Relaxed crystal structures

RbSmTe2 (R-3m), relaxed in PBEsol:
{"group": "R-3m", "cell": {"a": 4.512, "c": 25.256}, "sites": [["Rb", "3a", 0, 0, 0], ["Sm", "3b", 0, 0, 0.5], ["Te", "6c", 0, 0, 0.235]]}

RbSmO2 (R-3m), relaxed in r2SCAN+rVV10:
{"group": "R-3m", "cell": {"a": 3.573, "c": 19.52}, "sites": [["Rb", "3a", 0, 0, 0], ["Sm", "3b", 0, 0, 0.5], ["O", "6c", 0, 0, 0.2271]]}

Rb2SmScSe4 (R-3m), relaxed in r2SCAN+rVV10:
{"group": "R-3m", "cell": {"a": 4.149, "c": 47.293}, "sites": [["Sm", "3a", 0, 0, 0], ["Sc", "3b", 0, 0, 0.5], ["Rb", "6c", 0, 0, 0.2477], ["Se", "6c", 0, 0, 0.3683], ["Se", "6c", 0, 0, 0.1367]]}

Rb2SmScTe4 (R-3m), relaxed in r2SCAN+rVV10:
{"group": "R-3m", "cell": {"a": 4.438, "c": 50.616}, "sites": [["Sm", "3a", 0, 0, 0], ["Sc", "3b", 0, 0, 0.5], ["Rb", "6c", 0, 0, 0.2479], ["Te", "6c", 0, 0, 0.3688], ["Te", "6c", 0, 0, 0.1359]]}

Rb2SmTiSe4 (R-3m), relaxed in r2SCAN+rVV10:
{"group": "R-3m", "cell": {"a": 4.113, "c": 46.931}, "sites": [["Sm", "3a", 0, 0, 0], ["Ti", "3b", 0, 0, 0.5], ["Rb", "6c", 0, 0, 0.2466], ["Se", "6c", 0, 0, 0.3689], ["Se", "6c", 0, 0, 0.1383]]}

Rb2SmScTe4 (R-3m), relaxed in r2SCAN+rVV10:
{"group": "R-3m", "cell": {"a": 4.417, "c": 51.307}, "sites": [["Sm", "3a", 0, 0, 0], ["Sc", "3b", 0, 0, 0.5], ["Rb", "6c", 0, 0, 0.418], ["Te", "6c", 0, 0, 0.2981], ["Te", "6c", 0, 0, 0.1974]]}

Rb2SmScTe4 (R-3m), relaxed in PBEsol:
{"group": "R-3m", "cell": {"a": 4.371, "c": 50.916}, "sites": [["Sm", "3a", 0, 0, 0], ["Sc", "3b", 0, 0, 0.5], ["Rb", "6c", 0, 0, 0.418], ["Te", "6c", 0, 0, 0.2981], ["Te", "6c", 0, 0, 0.1973]]}

Rb2SmScTe4 (R-3m), relaxed in PBEsol:
{"group": "R-3m", "cell": {"a": 4.388, "c": 50.329}, "sites": [["Sm", "3a", 0, 0, 0], ["Sc", "3b", 0, 0, 0.5], ["Rb", "6c", 0, 0, 0.2479], ["Te", "6c", 0, 0, 0.3688], ["Te", "6c", 0, 0, 0.136]]}
